Relaxed surfaces of SnCs2Te4 (C2)

Miller indices refer to the conventional cell with roughly a = 13.8 Å, b = 9.2 Å, c = 5.8 Å, beta = 100.0°. A slab's termination, or an adsorbate's site, needn't be the most stable one. Unless it was free, the lattice is the bulk crystal's, which may come from another functional.

A (100) slab (6 Cs, 3 Sn and 12 Te atoms), relaxed in r2SCAN+rVV10 with the first 9 atoms held:
21
Lattice="5.8165 0 0 0 9.3815 0 0 0 32.8212" pbc="T T F"
Cs 4.008 5.551 11.976
Te 0.271 3.282 14.285
Cs 3.061 0.861 14.75
Te 3.171 6.511 15.49
Sn 1.252 4.623 16.411
Te 5.149 6.511 17.332
Cs 5.259 0.861 18.071
Te 2.233 3.282 18.536
Cs 4.312 5.551 20.845
Te 4.749 7.341 8.544
Cs 1.807 5.005 8.577
Te 1.974 1.091 8.979
Sn 5.785 9.032 10.378
Te 3.814 1.703 10.873
Te 0.857 8.022 12.707
Te 1.646 8.022 20.114
Te 4.506 1.703 21.948
Sn 2.535 9.032 22.443
Te 0.529 1.091 23.842
Cs 0.696 5.005 24.245
Te 3.57 7.341 24.277
